Relaxed surfaces of Ag3Al2V3O12 (Ia-3d)

Miller indices refer to the conventional cell with roughly a = 12.2 Å. A slab's termination, or an adsorbate's site, needn't be the most stable one. Unless it was free, the lattice is the bulk crystal's, which may come from another functional.

A (100) slab with Ag10V6O24 beyond the crystal's formula (Ag28Al12O96V24, net moment 3.6 μB), relaxed in r2SCAN:
160
Lattice="12.2558 0 0 0 12.2558 0 0 0 29.8797" pbc="T T F"
O 0.045 8.867 7.41
Ag 0.349 6.892 7.964
Ag 6.144 9.098 8.689
O 11.68 11.199 8.771
V 12.163 9.58 8.913
Ag 0.051 3.225 8.99
O 0.956 5.228 9.063
O 6.307 6.978 9.069
O 6.01 11.217 9.135
O 4.172 0.966 9.299
O 8.12 5.001 9.299
O 11.36 1.344 9.484
O 9.317 10.859 9.657
O 2.768 7.397 9.839
O 10.886 8.777 9.81
O 1.413 9.563 9.799
V 7.475 6.216 10.106
V 4.844 12.038 10.143
V 10.815 12.205 10.153
Ag 7.706 11.918 10.289
Ag 1.789 0.391 10.427
V 1.734 6.038 10.396
Ag 4.626 6.237 10.366
Ag 10.612 5.938 10.528
O 8.781 7.379 10.475
Al 9.242 9.189 10.522
Al 2.994 9.137 10.584
O 3.545 10.915 10.57
O 9.296 0.663 10.939
O 4.792 8.696 10.892
O 7.433 9.506 10.898
O 2.878 5.002 11.034
O 1.295 2.55 11.096
O 11.183 3.776 11.124
O 6.001 0.477 11.414
O 6.416 5.555 11.478
O 11.783 11.837 11.522
Ag 6.17 3.02 11.603
O 0.592 6.461 11.623
Ag 12.241 9.081 11.848
V 6.116 9.119 11.908
O 3.872 2.215 12.129
V 0.082 3.075 12.074
O 8.529 3.863 12.066
O 2.46 8.686 12.244
O 9.795 9.654 12.176
Ag 9.345 1.734 12.835
O 5.671 10.475 12.845
O 1.813 0.369 12.862
O 4.312 6.59 12.921
O 6.627 7.82 12.904
O 10.543 5.693 12.992
O 7.995 11.728 12.987
O 11.726 1.738 13.118
O 0.658 4.33 13.26
Ag 3.138 4.389 13.29
Al 6.093 6.046 13.35
Al 6.229 12.239 13.337
V 3.183 1.384 13.361
V 9.154 4.668 13.358
Al 0.069 12.229 13.44
Al 0.052 6.109 13.535
V 3.069 7.622 13.5
Ag 9.201 7.648 13.475
Ag 3.066 10.69 13.5
V 9.28 10.726 13.465
O 6.665 1.754 13.844
O 5.61 4.279 13.845
O 4.467 0.314 13.874
O 7.852 5.687 13.902
O 11.796 7.9 13.941
O 0.548 10.42 13.909
O 10.555 11.734 13.941
O 1.819 6.632 14.032
O 9.627 3.477 14.544
O 2.692 2.468 14.629
O 3.653 8.667 14.729
O 8.748 9.706 14.736
V 6.147 3.014 14.89
Ag 12.178 3.142 14.94
Ag 6.179 9.141 14.94
V 0.05 9.172 14.99
O 5.614 6.572 15.143
O 6.653 11.667 15.151
O 0.596 0.372 15.25
O 11.842 5.692 15.336
O 8.688 1.245 15.848
O 7.419 3.524 15.939
O 3.585 4.765 15.939
O 4.9 2.516 15.971
O 9.633 7.468 15.977
O 1.31 8.655 16.036
O 11.04 9.71 16.034
O 2.75 10.853 16.006
Al 9.211 3.012 16.344
Al 3.091 2.995 16.44
V 4.594 6.04 16.415
Ag 7.672 6.119 16.405
Ag 4.63 12.253 16.379
V 7.697 12.251 16.38
V 10.652 6.166 16.522
Al 3.081 9.09 16.543
Al 9.273 9.227 16.53
V 1.68 12.137 16.519
O 10.99 2.406 16.62
Ag 10.931 12.182 16.59
O 1.326 3.593 16.762
O 9.627 4.776 16.888
O 3.592 7.325 16.893
O 2.695 1.251 17.018
Ag 1.33 5.974 17.045
O 7.499 8.693 16.976
O 4.845 9.649 17.035
O 8.729 11.008 16.958
O 6.634 0.604 17.636
O 5.665 5.525 17.704
V 12.245 2.982 17.806
O 11.457 6.79 17.814
O 0.849 11.448 17.75
Ag 6.238 3.079 18.032
V 6.2 9.204 17.972
O 8.859 2.471 18.257
Ag 0.044 9.15 18.277
O 3.483 3.537 18.358
O 9.764 8.903 18.401
O 2.587 9.319 18.466
O 10.318 0.186 18.846
O 0.514 1.769 18.784
O 11.544 4.137 18.756
O 2.401 6.024 18.941
O 5.814 7.887 18.982
O 6.624 10.528 18.988
Al 6.183 0.07 19.296
O 4.405 11.775 19.309
Ag 9.382 4.708 19.352
Al 6.13 6.077 19.358
O 7.94 6.539 19.405
Ag 2.673 1.275 19.453
V 9.282 1.33 19.484
Ag 9.082 10.694 19.514
Ag 3.401 7.613 19.59
V 3.115 4.505 19.727
V 3.282 10.476 19.737
V 9.104 7.844 19.773
O 7.923 0.296 20.041
O 5.757 1.651 20.081
O 6.542 4.434 20.07
O 4.461 6.003 20.223
O 1.72 3.959 20.396
O 10.319 7.2 20.581
O 2.098 11.148 20.581
O 4.103 9.31 20.744
O 10.092 2.108 20.817
O 8.341 9.013 20.811
Ag 12.094 3.013 20.89
V 5.74 3.157 20.966
O 4.121 3.64 21.108
Ag 6.222 9.176 21.191
Ag 8.428 2.715 21.916
O 6.453 3.019 22.47

A (100) slab with AgAl2V5O14 beyond the crystal's formula (Ag46Al32O194V50), relaxed in r2SCAN:
322
Lattice="17.3323 0 0 0 17.3323 0 0 0 28.858" pbc="T T F"
O 6.692 6.448 6.903
O 15.172 6.705 6.986
O 6.506 14.941 6.951
Ag 10.812 2.274 8.282
O 7.835 8.601 8.279
O 4.343 13.852 8.344
O 16.895 0.601 8.416
O 4.671 3.559 8.388
V 6.881 7.014 8.362
O 0.022 7.713 8.396
O 13.372 12.632 8.389
V 5.969 14.71 8.415
O 9.716 0.066 8.491
V 15.722 6.878 8.451
O 12.104 4.328 8.588
Ag 11.617 13.729 8.719
Ag 3.045 4.784 8.945
Ag 1.287 16.857 8.891
O 5.324 7.414 9.098
O 16.008 5.274 9.192
O 15.952 12.352 9.215
O 9.646 14.559 9.158
O 5.637 16.26 9.205
O 14.337 0.575 9.285
O 7.852 5.929 9.347
O 12.157 7.133 9.325
O 7.218 3.379 9.357
Ag 14.15 3.557 9.414
O 14.643 7.92 9.403
O 7.117 13.712 9.359
O 5.817 9.916 9.463
O 8.208 11.317 9.492
O 3.08 15.889 9.501
Ag 7.597 0.925 9.598
O 1.213 5.665 9.626
V 7.525 9.747 9.586
O 1.528 13.546 9.604
V 15.999 0.968 9.738
V 5.531 3.146 9.725
V 1.124 7.383 9.749
O 2.73 7.993 9.725
V 14.251 12.103 9.666
V 3.178 14.163 9.651
V 9.95 16.249 9.66
V 11.864 5.468 9.798
Ag 9.838 7.754 9.816
O 13.898 10.394 9.95
Al 8.784 13.072 9.894
Al 13.036 8.652 10.001
Al 4.421 8.761 9.951
O 5.286 1.423 10.085
O 16.2 2.713 10.073
Al 17.278 4.299 10.099
Al 8.549 4.401 10.087
Ag 16.166 9.683 10.065
Ag 5.559 12.069 10.071
Al 0.137 12.563 10.062
O 11.666 16.385 10.069
Al 4.304 17.209 10.072
O 11.438 9.597 10.232
Al 12.919 0.273 10.259
O 2.772 0.91 10.312
O 9.556 2.83 10.347
O 1.436 3.248 10.268
O 10.19 5.307 10.259
O 0.864 10.975 10.309
O 10.414 12.186 10.275
O 12.064 1.806 10.355
O 3.483 10.314 10.385
O 5.04 4.18 11.046
O 7.976 8.862 10.994
O 13.858 13.127 11.044
O 4.1 13.703 11.038
O 8.858 16.63 10.972
O 12.936 5.071 11.127
O 0.165 7.855 11.111
O 16.474 17.239 11.055
Ag 6.205 6.377 11.175
Ag 15.17 15.14 11.196
Ag 6.635 15.264 11.247
V 2.107 2.095 11.327
Ag 15.089 6.401 11.339
V 10.916 10.887 11.258
V 10.779 2.292 11.436
V 2.189 10.68 11.396
O 8.654 13.656 11.616
O 13.083 8.037 11.721
O 5.045 8.57 11.655
O 16.788 12.962 11.666
O 4.413 16.549 11.748
O 7.864 4.446 11.757
O 17.172 4.953 11.779
O 13.677 17.278 11.817
O 0.813 1.537 12.334
O 7.782 1.626 12.272
O 2.665 5.178 12.341
O 10.306 7.846 12.342
O 9.617 10.388 12.305
O 5.169 11.381 12.347
O 12.219 11.387 12.292
O 2.596 12.07 12.35
O 1.609 16.391 12.325
O 10.322 0.91 12.365
O 3.373 2.66 12.37
O 13.851 2.71 12.416
O 16.522 10.223 12.427
O 11.397 13.885 12.375
O 11.306 3.552 12.487
O 1.742 9.384 12.462
Al 8.69 -0.001 12.769
Al 4.302 4.26 12.791
Ag 3.274 7.455 12.841
Al 8.683 8.761 12.804
Al 4.248 12.983 12.839
Al 13.05 13.019 12.79
Al 17.297 17.265 12.809
Ag 5.403 1.067 12.898
V 7.539 3.21 12.925
Al 12.977 4.37 12.9
Ag 9.718 5.517 12.933
Al 0.058 8.578 12.932
V 5.42 9.753 12.894
Ag 7.56 11.964 12.925
Ag 1.055 14.121 12.927
V 9.782 14.059 12.903
V 3.199 16.191 12.946
V 14.09 1.128 13.042
Ag 16.215 3.169 12.983
V 1.075 5.356 12.966
V 11.913 7.651 12.961
Ag 14.123 9.786 12.978
V 16.308 11.859 12.963
Ag 11.917 16.199 13.059
O 5.248 5.885 13.327
O 7.737 7.135 13.315
O 5.901 13.888 13.327
O 9.569 15.722 13.348
O 7.073 16.408 13.302
O 5.891 3.353 13.431
O 15.743 7.734 13.432
O 7.088 9.653 13.364
O 14.657 12.106 13.386
O 3.378 14.54 13.442
O 13.921 14.604 13.436
O 16.403 15.682 13.401
O 15.739 0.871 13.472
O 14.573 5.256 13.462
O 12.098 6.015 13.462
O 0.896 6.982 13.502
O 8.645 3.57 14.183
O 4.338 9.37 14.163
O 9.404 13.011 14.212
O 3.555 17.247 14.241
O 13.015 0.76 14.322
O 0.772 4.291 14.263
O 12.246 8.729 14.258
O 0.034 12.216 14.26
Ag 2.167 2.076 14.429
Ag 10.833 2.106 14.429
V 6.507 6.506 14.352
Ag 2.167 10.822 14.429
Ag 10.833 10.907 14.429
V 6.495 15.147 14.364
O 8.65 0.76 14.536
V 15.158 6.506 14.506
V 15.17 15.147 14.494
O 3.561 4.291 14.595
O 9.419 8.729 14.6
O 4.299 12.216 14.598
O 12.261 13.011 14.646
O 0.778 17.247 14.617
O 13.021 3.57 14.675
O 17.327 9.37 14.695
O 5.926 0.871 15.386
O 15.774 3.353 15.427
O 7.093 5.256 15.396
O 9.567 6.015 15.396
O 3.437 6.982 15.356
O 5.922 7.734 15.426
O 0.955 14.54 15.415
O 7.745 14.604 15.422
O 16.417 5.885 15.531
O 13.928 7.135 15.543
O 14.577 9.653 15.494
O 7.008 12.106 15.472
O 15.764 13.888 15.531
O 5.262 15.682 15.457
O 12.097 15.722 15.51
O 14.593 16.408 15.556
V 7.575 1.128 15.816
Ag 9.749 16.199 15.799
Ag 5.45 3.169 15.875
V 14.126 3.21 15.933
V 3.258 5.356 15.892
Ag 11.947 5.517 15.925
V 9.753 7.651 15.897
Al 4.275 8.578 15.926
Ag 7.543 9.786 15.88
V 5.357 11.859 15.895
Ag 14.105 11.964 15.933
Ag 3.279 14.121 15.931
V 1.134 16.191 15.912
Ag 16.262 1.067 15.96
Al 8.689 4.37 15.958
Ag 1.059 7.455 16.017
V 16.246 9.753 15.964
Al 0.085 12.983 16.019
V 11.884 14.059 15.955
Al 4.368 17.265 16.049
Al 12.976 -0.001 16.089
Al 0.031 4.26 16.067
Al 12.982 8.761 16.054
Al 8.615 13.019 16.068
O 7.814 2.71 16.442
O 10.359 3.552 16.371
O 2.591 9.384 16.396
O 5.144 10.223 16.431
O 11.343 0.91 16.493
O 3.52 1.537 16.524
O 0.96 2.66 16.488
O 1.668 5.178 16.517
O 11.359 7.846 16.516
O 16.496 11.381 16.511
O 1.737 12.07 16.508
O 10.268 13.885 16.483
O 2.725 16.391 16.533
O 13.884 1.626 16.586
O 12.049 10.388 16.553
O 9.446 11.387 16.566
O 7.988 17.278 17.041
O 13.802 4.446 17.101
O 4.494 4.953 17.079
O 8.582 8.037 17.137
O 17.253 16.549 17.11
O 16.62 8.57 17.202
O 4.878 12.962 17.191
O 13.012 13.656 17.242
V 10.887 2.292 17.422
V 2.226 2.095 17.531
Ag 6.577 6.401 17.519
V 2.144 10.68 17.462
V 10.75 10.887 17.6
Ag 15.031 15.264 17.611
O 8.729 5.071 17.731
Ag 15.461 6.377 17.683
O 4.168 7.855 17.747
Ag 6.496 15.14 17.662
O 16.625 4.18 17.812
O 7.808 13.127 17.814
O 0.233 13.703 17.82
O 5.191 17.239 17.803
O 13.689 8.862 17.864
O 12.807 16.63 17.886
O 1.561 0.91 18.546
O 9.601 1.806 18.503
O 12.109 2.83 18.511
O 0.85 10.314 18.473
O 3.469 10.975 18.549
Al 8.746 0.273 18.599
O 2.897 3.248 18.59
O 11.475 5.307 18.599
O 10.227 9.597 18.626
O 11.251 12.186 18.583
O 16.379 1.423 18.773
O 5.466 2.713 18.785
Al 4.388 4.299 18.759
Al 13.116 4.401 18.771
Ag 5.499 9.683 18.793
Ag 16.106 12.069 18.787
Al 4.196 12.563 18.796
O 9.999 16.385 18.789
Al 0.029 17.209 18.786
Al 8.629 8.652 18.857
Al 17.245 8.761 18.907
O 7.767 10.394 18.908
Ag 11.827 7.754 19.042
Al 12.881 13.072 18.964
V 5.667 0.968 19.12
V 16.134 3.146 19.133
V 9.801 5.468 19.06
V 3.209 7.383 19.109
O 1.603 7.993 19.133
O 3.12 5.665 19.232
V 7.414 12.103 19.192
V 1.155 14.163 19.207
V 11.715 16.249 19.198
Ag 14.068 0.925 19.26
V 14.141 9.747 19.272
O 2.805 13.546 19.254
Ag 7.515 3.557 19.444
O 15.848 9.916 19.394
O 13.458 11.317 19.366
O 1.253 15.889 19.357
O 14.447 3.379 19.501
O 13.813 5.929 19.511
O 9.509 7.133 19.533
O 7.023 7.92 19.455
O 14.548 13.712 19.499
O 7.329 0.575 19.573
O 5.713 12.352 19.643
O 5.657 5.274 19.666
O 12.02 14.559 19.7
O 16.028 16.26 19.653
O 16.342 7.414 19.76
Ag 1.289 4.784 19.913
Ag 3.046 16.857 19.967
Ag 10.048 13.729 20.139
O 9.561 4.328 20.27
O 11.949 0.066 20.367
O 4.77 0.601 20.442
V 5.943 6.878 20.407
V 15.697 14.71 20.443
O 16.994 3.559 20.47
V 14.785 7.014 20.496
O 4.311 7.713 20.462
O 8.293 12.632 20.469
O 17.322 13.852 20.514
Ag 10.853 2.274 20.576
O 13.83 8.601 20.579
O 6.493 6.705 21.872
O 15.159 14.941 21.907
O 14.973 6.448 21.955

A (100) slab with AgAl2V5O14 beyond the crystal's formula (Ag46Al32O194V50, net moment 3.8 μB), relaxed in r2SCAN:
322
Lattice="17.3323 0 0 0 17.3323 0 0 0 28.858" pbc="T T F"
O 6.713 6.489 6.884
O 15.156 6.658 6.975
O 6.591 15.014 6.963
Ag 10.829 2.256 8.281
O 7.856 8.62 8.298
O 4.452 13.91 8.323
O 16.895 0.59 8.423
O 4.706 3.662 8.369
V 15.687 6.854 8.449
V 6.91 7.019 8.354
O 17.275 7.676 8.411
O 13.382 12.603 8.405
V 6.035 14.756 8.419
O 9.797 0.078 8.491
O 12.052 4.297 8.604
Ag 11.631 13.707 8.71
Ag 3 4.782 8.832
Ag 1.31 16.863 8.769
O 5.368 7.416 9.101
O 15.94 5.246 9.225
O 15.96 12.37 9.248
O 9.686 14.574 9.168
O 5.716 16.31 9.237
O 14.342 0.576 9.294
Ag 14.168 3.6 9.35
O 7.873 5.907 9.315
O 12.112 7.113 9.346
O 3.129 15.967 9.324
O 7.227 3.346 9.376
O 14.587 7.911 9.379
O 7.163 13.729 9.354
O 1.169 5.594 9.502
O 5.816 9.904 9.501
O 8.196 11.307 9.527
Ag 7.504 0.84 9.623
V 7.515 9.748 9.608
V 3.193 14.222 9.638
V 16.009 0.963 9.749
V 5.52 3.175 9.71
V 14.266 12.1 9.692
O 1.498 13.644 9.715
V 9.983 16.26 9.664
V 11.84 5.448 9.815
V 1.117 7.345 9.781
Ag 9.835 7.768 9.791
Ag 5.314 12.038 9.829
O 2.787 7.877 9.89
Al 8.784 13.085 9.894
O 5.209 1.461 10.025
Al 13.034 8.641 10
Al 4.407 8.706 9.991
Ag 16.204 9.66 10.01
O 13.92 10.398 9.999
Al 4.283 17.213 10.023
O 16.211 2.699 10.073
Al 17.292 4.314 10.072
Al 8.539 4.388 10.092
Al 0.146 12.61 10.095
O 11.685 16.382 10.117
O 11.447 9.603 10.229
Al 12.941 0.271 10.278
O 1.43 3.229 10.316
O 10.176 5.292 10.304
O 0.872 11.017 10.333
O 10.409 12.185 10.271
O 2.733 0.891 10.366
O 12.077 1.802 10.376
O 9.563 2.819 10.368
O 3.47 10.269 10.395
O 7.968 8.864 11.011
O 4.177 13.667 11.026
O 8.87 16.649 10.95
O 5.043 4.183 11.056
O 12.929 5.058 11.127
O 0.085 7.908 11.134
O 13.859 13.144 11.058
O 16.475 17.236 11.076
Ag 6.192 6.351 11.163
Ag 15.203 15.139 11.188
Ag 15.131 6.441 11.336
V 10.916 10.889 11.256
Ag 6.571 15.19 11.257
V 2.099 2.086 11.368
V 10.787 2.287 11.434
V 2.188 10.679 11.404
O 8.668 13.662 11.622
O 13.07 8.027 11.725
O 5.089 8.56 11.682
O 16.763 12.976 11.704
O 4.387 16.536 11.706
O 7.852 4.445 11.759
O 17.187 4.972 11.764
O 13.692 17.281 11.838
O 7.767 1.623 12.268
O 10.307 7.847 12.335
O 9.622 10.385 12.306
O 5.209 11.356 12.324
O 12.213 11.397 12.293
O 1.599 16.369 12.344
O 10.318 0.916 12.362
O 0.8 1.532 12.387
O 3.393 2.655 12.395
O 13.863 2.705 12.434
O 2.663 5.177 12.353
O 16.502 10.259 12.447
O 2.623 12.062 12.353
O 11.397 13.894 12.371
O 11.314 3.537 12.488
O 1.724 9.403 12.483
Al 8.675 0.001 12.751
Al 4.294 4.26 12.797
Ag 3.255 7.465 12.815
Al 8.684 8.756 12.812
Al 4.276 12.982 12.77
Al 13.049 13.031 12.786
Al 17.303 17.256 12.823
Ag 5.373 1.072 12.853
V 7.536 3.209 12.926
Al 12.989 4.372 12.9
Ag 9.714 5.515 12.931
Al 0.044 8.57 12.898
V 5.446 9.751 12.903
Ag 14.123 9.785 12.941
Ag 7.572 11.958 12.919
V 9.786 14.07 12.902
V 3.203 16.175 12.926
Ag 16.236 3.167 12.953
V 1.071 5.366 12.964
V 11.906 7.644 12.958
V 16.289 11.875 12.989
Ag 1.081 14.089 12.959
V 14.097 1.127 13.061
Ag 11.917 16.208 13.07
O 5.257 5.884 13.326
O 7.752 7.125 13.308
O 5.932 13.882 13.338
O 9.57 15.736 13.336
O 7.071 16.41 13.288
O 5.903 3.355 13.445
O 7.108 9.647 13.396
O 14.638 12.12 13.407
O 3.406 14.531 13.427
O 13.905 14.622 13.445
O 16.393 15.677 13.413
O 15.73 0.863 13.503
O 14.572 5.262 13.456
O 12.09 6.009 13.46
O 0.886 6.987 13.512
O 15.725 7.745 13.46
O 8.649 3.572 14.178
O 4.364 9.382 14.161
O 9.418 13.027 14.211
O 3.566 17.227 14.217
O 13.015 0.767 14.335
O 0.759 4.298 14.256
V 6.515 6.505 14.345
O 12.234 8.719 14.254
O 17.329 12.21 14.292
Ag 2.167 2.079 14.429
Ag 10.833 2.105 14.429
Ag 2.167 10.84 14.429
Ag 10.833 10.909 14.429
V 6.507 15.152 14.358
O 8.651 0.767 14.523
V 15.151 6.505 14.513
V 15.158 15.152 14.5
O 3.574 4.298 14.602
O 9.431 8.719 14.604
O 4.336 12.21 14.566
O 12.248 13.027 14.647
O 0.767 17.227 14.641
O 13.016 3.572 14.68
O 17.302 9.382 14.696
O 3.447 6.987 15.346
O 5.936 0.863 15.355
O 15.762 3.355 15.413
O 7.094 5.262 15.402
O 9.575 6.009 15.398
O 5.941 7.745 15.398
O 0.927 14.531 15.431
O 7.76 14.622 15.413
O 5.273 15.677 15.445
O 16.409 5.884 15.532
O 13.914 7.125 15.55
O 14.557 9.647 15.462
O 7.027 12.12 15.451
O 15.733 13.882 15.52
O 12.095 15.736 15.522
O 14.594 16.41 15.57
V 7.568 1.127 15.797
Ag 9.749 16.208 15.788
Ag 5.429 3.167 15.905
V 14.129 3.209 15.932
V 3.262 5.366 15.894
Ag 11.952 5.515 15.927
V 9.759 7.644 15.9
Ag 7.543 9.785 15.917
V 5.376 11.875 15.869
Ag 14.093 11.958 15.939
Ag 3.252 14.089 15.899
V 1.13 16.175 15.932
Ag 16.292 1.072 16.005
Al 8.676 4.372 15.958
Ag 1.078 7.465 16.043
Al 4.289 8.57 15.96
Al 12.981 8.756 16.046
V 16.22 9.751 15.955
V 11.879 14.07 15.956
Al 4.362 17.256 16.035
Al 12.99 0.001 16.107
Al 0.039 4.26 16.061
Al 0.057 12.982 16.088
Al 8.616 13.031 16.072
O 7.802 2.705 16.424
O 10.352 3.537 16.37
O 2.609 9.403 16.375
O 5.164 10.259 16.411
O 11.347 0.916 16.496
O 3.533 1.532 16.471
O 0.94 2.655 16.463
O 1.671 5.177 16.505
O 11.358 7.847 16.523
O 16.456 11.356 16.534
O 1.71 12.062 16.505
O 10.268 13.894 16.487
O 2.734 16.369 16.514
O 13.898 1.623 16.59
O 12.044 10.385 16.552
O 9.453 11.397 16.565
O 7.973 17.281 17.02
O 13.814 4.445 17.099
O 4.478 4.972 17.094
O 8.595 8.027 17.133
O 16.576 8.56 17.176
O 4.902 12.976 17.154
O 12.998 13.662 17.236
O 17.279 16.536 17.152
V 10.879 2.287 17.424
V 2.234 2.086 17.49
Ag 6.535 6.441 17.522
V 2.145 10.679 17.454
V 10.749 10.889 17.602
Ag 15.095 15.19 17.601
O 8.736 5.058 17.731
Ag 15.473 6.351 17.695
O 4.248 7.908 17.724
Ag 6.463 15.139 17.67
O 16.622 4.183 17.802
O 13.698 8.864 17.847
O 7.806 13.144 17.8
O 0.156 13.667 17.832
O 5.191 17.236 17.782
O 12.795 16.649 17.908
O 1.6 0.891 18.492
O 9.588 1.802 18.482
O 12.103 2.819 18.49
O 2.903 3.229 18.542
O 0.863 10.269 18.463
O 3.461 11.017 18.525
Al 8.724 0.271 18.58
O 11.489 5.292 18.554
O 10.218 9.603 18.628
O 11.257 12.185 18.587
O 9.98 16.382 18.741
O 16.457 1.461 18.833
O 5.454 2.699 18.785
Al 4.373 4.314 18.786
Al 13.127 4.388 18.766
Ag 5.461 9.66 18.848
Al 4.187 12.61 18.763
Al 0.05 17.213 18.835
Al 8.631 8.641 18.858
Al 17.258 8.706 18.867
O 7.745 10.398 18.859
V 9.825 5.448 19.043
O 1.546 7.877 18.968
Ag 16.352 12.038 19.029
Al 12.881 13.085 18.963
V 5.656 0.963 19.109
V 16.146 3.175 19.148
V 3.216 7.345 19.077
Ag 11.83 7.768 19.067
O 2.835 13.644 19.143
Ag 14.161 0.84 19.235
V 14.151 9.748 19.25
V 7.4 12.1 19.166
V 1.14 14.222 19.22
V 11.682 16.26 19.194
O 13.469 11.307 19.331
O 3.164 5.594 19.356
O 15.849 9.904 19.357
O 14.439 3.346 19.482
Ag 7.497 3.6 19.508
O 13.793 5.907 19.543
O 9.554 7.113 19.512
O 7.078 7.911 19.479
O 14.503 13.729 19.504
O 1.204 15.967 19.534
O 7.324 0.576 19.564
O 5.725 5.246 19.633
O 5.705 12.37 19.61
O 15.949 16.31 19.621
O 11.979 14.574 19.69
O 16.297 7.416 19.757
Ag 1.333 4.782 20.026
Ag 10.034 13.707 20.148
Ag 3.023 16.863 20.089
O 9.613 4.297 20.254
O 11.869 0.078 20.367
O 4.771 0.59 20.435
V 5.979 6.854 20.409
O 4.391 7.676 20.447
V 15.631 14.756 20.439
O 16.959 3.662 20.489
V 14.755 7.019 20.504
O 8.283 12.603 20.453
O 17.213 13.91 20.535
Ag 10.837 2.256 20.577
O 13.809 8.62 20.56
O 6.509 6.658 21.883
O 15.074 15.014 21.895
O 14.952 6.489 21.974
